Relaxed structures: Pm-3m BaZrO3(100) on P4/nmm PbBrF(001)

1 cell of BaZrO3(100) on 1 of PbBrF(001), with [001] along [100]; the film is strained by −0.5% and −0.5% in the plane and +0.5% along its normal. The learned potential PET-MAD placed the film on the substrate, for up to three pairs of terminations. DFT then relaxed up to 6 Å on each side of the interface, with the rest of the substrate held and the rest of the film rigid, and the same atoms of each slab alone.

The interface (5 Ba, 6 Br, 6 F, 15 O, 6 Pb and 5 Zr atoms), relaxed in r2SCAN+rVV10:
43
Lattice="4.1742 0 0 0 4.1742 0 0 0 56" pbc="T T F"
Br 2.091 0.005 6.843
Pb 4.17 2.081 8.119
F 0.002 0.003 9.583
F 2.092 2.089 9.58
Pb 2.087 0.002 11.04
Br 0 2.087 12.251
Br 2.087 0 14.511
Pb 0 2.087 15.703
F 0 0 17.156
F 2.087 2.087 17.156
Pb 2.087 0 18.608
Br 0 2.087 19.8
Br 2.087 0 22.061
Pb 4.171 2.087 23.266
F 4.173 0 24.715
F 2.084 2.085 24.715
Pb 2.086 4.173 26.174
Br 4.171 2.085 27.294
O 2.068 2.082 30.267
Zr 4.155 2.082 30.3
O 4.155 4.169 30.268
Ba 2.067 4.169 32.23
O 4.155 2.082 32.301
O 2.067 2.082 34.419
Zr 4.154 2.082 34.424
O 4.154 4.169 34.419
O 4.154 2.082 36.51
Ba 2.067 4.169 36.51
O 2.067 2.082 38.617
Zr 4.154 2.082 38.617
O 4.154 4.169 38.617
O 4.154 2.082 40.724
Ba 2.067 4.169 40.724
O 2.067 2.082 42.831
Zr 4.154 2.082 42.831
O 4.154 4.169 42.831
O 4.153 2.08 44.925
Ba 2.067 4.168 44.902
O 2.066 2.075 47.054
Zr 4.154 2.081 47.079
O 4.151 4.166 47.054
Ba 2.073 4.171 48.985
O 4.145 2.076 49.127

The strained slab of Pm-3m BaZrO3(100) alone (5 Ba, 15 O and 5 Zr atoms), relaxed in r2SCAN+rVV10:
25
Lattice="4.1742 0 0 0 4.1742 0 0 0 32" pbc="T T F"
O 2.064 2.078 6.58
Zr 4.148 2.081 6.611
O 4.152 4.167 6.581
Ba 2.061 4.169 8.528
O 4.15 2.08 8.599
O 2.062 2.079 10.713
Zr 4.148 2.082 10.723
O 4.15 4.169 10.715
O 4.149 2.083 12.804
Ba 2.062 4.17 12.804
O 2.062 2.083 14.911
Zr 4.149 2.083 14.911
O 4.149 4.17 14.911
O 4.149 2.083 17.018
Ba 2.062 4.17 17.018
O 2.062 2.083 19.125
Zr 4.149 2.083 19.125
O 4.149 4.17 19.125
O 4.148 2.081 21.218
Ba 2.062 4.169 21.196
O 2.061 2.076 23.348
O 4.146 4.167 23.348
Zr 4.149 2.082 23.373
Ba 2.068 4.172 25.279
O 4.139 2.077 25.42

The interface (5 Ba, 6 Br, 6 F, 15 O, 6 Pb and 5 Zr atoms), relaxed in r2SCAN+rVV10:
43
Lattice="4.1742 0 0 0 4.1742 0 0 0 56" pbc="T T F"
Br 2.091 0.005 6.683
Pb 4.17 2.081 7.958
F 0.002 0.003 9.423
F 2.092 2.089 9.42
Pb 2.087 0.002 10.879
Br 0 2.087 12.091
Br 2.087 0 14.351
Pb 0 2.087 15.543
F 0 0 16.996
F 2.087 2.087 16.996
Pb 2.087 0 18.448
Br 0 2.087 19.64
Br 2.087 0 21.901
Pb 4.171 2.09 23.098
F 4.172 0.003 24.551
F 2.085 2.092 24.552
Pb 2.085 0.005 26
Br 4.171 2.092 27.184
O 2.061 0.09 30.431
Ba 4.153 2.203 30.588
Zr 2.063 0.106 32.486
O 4.15 0.104 32.523
O 2.063 2.19 32.523
O 2.063 0.101 34.635
Ba 4.15 2.192 34.659
Zr 2.063 0.103 36.73
O 4.15 0.103 36.73
O 2.063 2.19 36.73
O 2.063 0.103 38.837
Ba 4.15 2.19 38.837
Zr 2.063 0.103 40.944
O 4.15 0.103 40.944
O 2.063 2.19 40.944
O 2.063 0.103 43.051
Ba 4.15 2.19 43.051
Zr 2.06 0.102 45.132
O 4.151 0.102 45.141
O 2.067 2.19 45.139
O 2.066 0.101 47.256
Ba 4.147 2.189 47.328
Zr 2.059 0.102 49.245
O 4.153 0.099 49.275
O 2.068 2.187 49.274

The strained slab of Pm-3m BaZrO3(100) alone (5 Ba, 15 O and 5 Zr atoms), relaxed in r2SCAN+rVV10:
25
Lattice="4.1742 0 0 0 4.1742 0 0 0 32" pbc="T T F"
O 2.056 0.104 6.582
Ba 4.149 2.203 6.722
Zr 2.059 0.11 8.628
O 4.146 0.106 8.657
O 2.059 2.195 8.657
O 2.058 0.108 10.778
Ba 4.145 2.199 10.806
Zr 2.058 0.11 12.875
O 4.146 0.11 12.875
O 2.058 2.197 12.875
O 2.058 0.11 14.982
Ba 4.146 2.197 14.982
Zr 2.058 0.11 17.089
O 4.146 0.11 17.089
O 2.058 2.197 17.089
O 2.058 0.11 19.196
Ba 4.146 2.197 19.196
Zr 2.056 0.108 21.277
O 4.147 0.108 21.286
O 2.063 2.196 21.284
O 2.061 0.108 23.401
Ba 4.143 2.195 23.473
Zr 2.055 0.108 25.39
O 4.149 0.105 25.42
O 2.064 2.194 25.419
